Relaxed structures: Sr2In

In Sr2In, every Sr atom was replaced by Ca or Ba. Each began in the structure of Sr2In, and the atoms and the lattice relaxed within its symmetry.

Sr2In (P-62m), relaxed in PBEsol (our DFT code):
{"group": "P-62m", "cell": {"a": 9.487, "c": 4.449}, "sites": [["In", "1a", 0, 0, 0], ["In", "2d", "1/3", "2/3", 0.5], ["Sr", "3f", 0, 0.4001, 0], ["Sr", "3g", 0, 0.7358, 0.5]]}

Sr2In (P-62m), relaxed in WC (GPAW):
{"group": "P-62m", "cell": {"a": 9.436, "c": 4.49}, "sites": [["In", "1a", 0, 0, 0], ["In", "2d", "1/3", "2/3", 0.5], ["Sr", "3f", 0, 0.4011, 0], ["Sr", "3g", 0, 0.737, 0.5]]}

Sr2In (P-62m), relaxed in r2SCAN+SOC (our DFT code):
{"group": "P-62m", "cell": {"a": 9.577, "c": 4.558}, "sites": [["In", "1a", 0, 0, 0], ["In", "2d", "1/3", "2/3", 0.5], ["Sr", "3f", 0, 0.4024, 0], ["Sr", "3g", 0, 0.7373, 0.5]]}

Sr2In (P-62m), relaxed in HSE06 (our DFT code):
{"group": "P-62m", "cell": {"a": 9.677, "c": 4.53}, "sites": [["In", "1a", 0, 0, 0], ["In", "2d", "1/3", "2/3", 0.5], ["Sr", "3f", 0, 0.4004, 0], ["Sr", "3g", 0, 0.7367, 0.5]]}

Sr2In (P-62m), relaxed in HSE12 (our DFT code):
{"group": "P-62m", "cell": {"a": 9.678, "c": 4.523}, "sites": [["In", "1a", 0, 0, 0], ["In", "2d", "1/3", "2/3", 0.5], ["Sr", "3f", 0, 0.4002, 0], ["Sr", "3g", 0, 0.7366, 0.5]]}

Ca2In (P-62m), relaxed in r2SCAN (our DFT code):
{"group": "P-62m", "cell": {"a": 9.061, "c": 4.176}, "sites": [["Ca", "3f", 0, 0.3971, 0], ["Ca", "3g", 0, 0.7332, 0.5], ["In", "1a", 0, 0, 0], ["In", "2d", "1/3", "2/3", 0.5]]}

Ca2In (P-62m), relaxed in PBEsol (our DFT code):
{"group": "P-62m", "cell": {"a": 8.997, "c": 4.083}, "sites": [["Ca", "3f", 0, 0.3946, 0], ["Ca", "3g", 0, 0.7313, 0.5], ["In", "1a", 0, 0, 0], ["In", "2d", "1/3", "2/3", 0.5]]}

Ca2In (P-62m), relaxed in WC (GPAW):
{"group": "P-62m", "cell": {"a": 8.985, "c": 4.084}, "sites": [["Ca", "3f", 0, 0.395, 0], ["Ca", "3g", 0, 0.7313, 0.5], ["In", "1a", 0, 0, 0], ["In", "2d", "1/3", "2/3", 0.5]]}

Ca2In (P-62m), relaxed in r2SCAN+SOC (our DFT code):
{"group": "P-62m", "cell": {"a": 9.053, "c": 4.18}, "sites": [["Ca", "3f", 0, 0.3973, 0], ["Ca", "3g", 0, 0.7333, 0.5], ["In", "1a", 0, 0, 0], ["In", "2d", "1/3", "2/3", 0.5]]}

Ca2In (P-62m), relaxed in HSE06 (our DFT code):
{"group": "P-62m", "cell": {"a": 9.137, "c": 4.172}, "sites": [["Ca", "3f", 0, 0.3949, 0], ["Ca", "3g", 0, 0.7323, 0.5], ["In", "1a", 0, 0, 0], ["In", "2d", "1/3", "2/3", 0.5]]}

Ca2In (P-62m), relaxed in HSE12 (our DFT code):
{"group": "P-62m", "cell": {"a": 9.139, "c": 4.171}, "sites": [["Ca", "3f", 0, 0.3948, 0], ["Ca", "3g", 0, 0.7323, 0.5], ["In", "1a", 0, 0, 0], ["In", "2d", "1/3", "2/3", 0.5]]}

Ba2In (P-62m), relaxed in PBEsol (our DFT code):
{"group": "P-62m", "cell": {"a": 8.933, "c": 5.594}, "sites": [["Ba", "3f", 0, 0.4166, 0], ["Ba", "3g", 0, 0.7457, 0.5], ["In", "1a", 0, 0, 0], ["In", "2d", "1/3", "2/3", 0.5]]}

Ba2In (P-62m), relaxed in WC (GPAW):
{"group": "P-62m", "cell": {"a": 8.968, "c": 5.568}, "sites": [["Ba", "3f", 0, 0.4164, 0], ["Ba", "3g", 0, 0.7457, 0.5], ["In", "1a", 0, 0, 0], ["In", "2d", "1/3", "2/3", 0.5]]}

Ba2In (P-62m), relaxed in r2SCAN+SOC (our DFT code):
{"group": "P-62m", "cell": {"a": 9.111, "c": 5.759}, "sites": [["Ba", "3f", 0, 0.414, 0], ["Ba", "3g", 0, 0.7446, 0.5], ["In", "1a", 0, 0, 0], ["In", "2d", "1/3", "2/3", 0.5]]}

Ba2In (P-62m), relaxed in HSE06 (our DFT code):
{"group": "P-62m", "cell": {"a": 9.149, "c": 5.823}, "sites": [["Ba", "3f", 0, 0.4135, 0], ["Ba", "3g", 0, 0.7447, 0.5], ["In", "1a", 0, 0, 0], ["In", "2d", "1/3", "2/3", 0.5]]}

Ba2In (P-62m), relaxed in HSE12 (our DFT code):
{"group": "P-62m", "cell": {"a": 9.123, "c": 5.859}, "sites": [["Ba", "3f", 0, 0.4138, 0], ["Ba", "3g", 0, 0.7451, 0.5], ["In", "1a", 0, 0, 0], ["In", "2d", "1/3", "2/3", 0.5]]}

Ca2In (P-62m), held on the lattice of Sr2In, relaxed in r2SCAN (our DFT code):
{"group": "P-62m", "cell": {"a": 9.581, "c": 4.559}, "sites": [["Ca", "3f", 0, 0.4007, 0], ["Ca", "3g", 0, 0.7397, 0.5], ["In", "1a", 0, 0, 0], ["In", "2d", "1/3", "2/3", 0.5]]}

Ca2In (P-62m), held on the lattice of Sr2In, relaxed in PBEsol (our DFT code):
{"group": "P-62m", "cell": {"a": 9.489, "c": 4.446}, "sites": [["Ca", "3f", 0, 0.3986, 0], ["Ca", "3g", 0, 0.738, 0.5], ["In", "1a", 0, 0, 0], ["In", "2d", "1/3", "2/3", 0.5]]}

Ca2In (P-62m), held on the lattice of Sr2In, relaxed in WC (GPAW):
{"group": "P-62m", "cell": {"a": 9.436, "c": 4.49}, "sites": [["Ca", "3f", 0, 0.3997, 0], ["Ca", "3g", 0, 0.7403, 0.5], ["In", "1a", 0, 0, 0], ["In", "2d", "1/3", "2/3", 0.5]]}

Ca2In (P-62m), held on the lattice of Sr2In, relaxed in r2SCAN+SOC (our DFT code):
{"group": "P-62m", "cell": {"a": 9.577, "c": 4.558}, "sites": [["Ca", "3f", 0, 0.4009, 0], ["Ca", "3g", 0, 0.7395, 0.5], ["In", "1a", 0, 0, 0], ["In", "2d", "1/3", "2/3", 0.5]]}

Ca2In (P-62m), held on the lattice of Sr2In, relaxed in HSE06 (our DFT code):
{"group": "P-62m", "cell": {"a": 9.676, "c": 4.53}, "sites": [["Ca", "3f", 0, 0.3978, 0], ["Ca", "3g", 0, 0.7377, 0.5], ["In", "1a", 0, 0, 0], ["In", "2d", "1/3", "2/3", 0.5]]}

Ca2In (P-62m), held on the lattice of Sr2In, relaxed in HSE12 (our DFT code):
{"group": "P-62m", "cell": {"a": 9.678, "c": 4.523}, "sites": [["Ca", "3f", 0, 0.3976, 0], ["Ca", "3g", 0, 0.7376, 0.5], ["In", "1a", 0, 0, 0], ["In", "2d", "1/3", "2/3", 0.5]]}
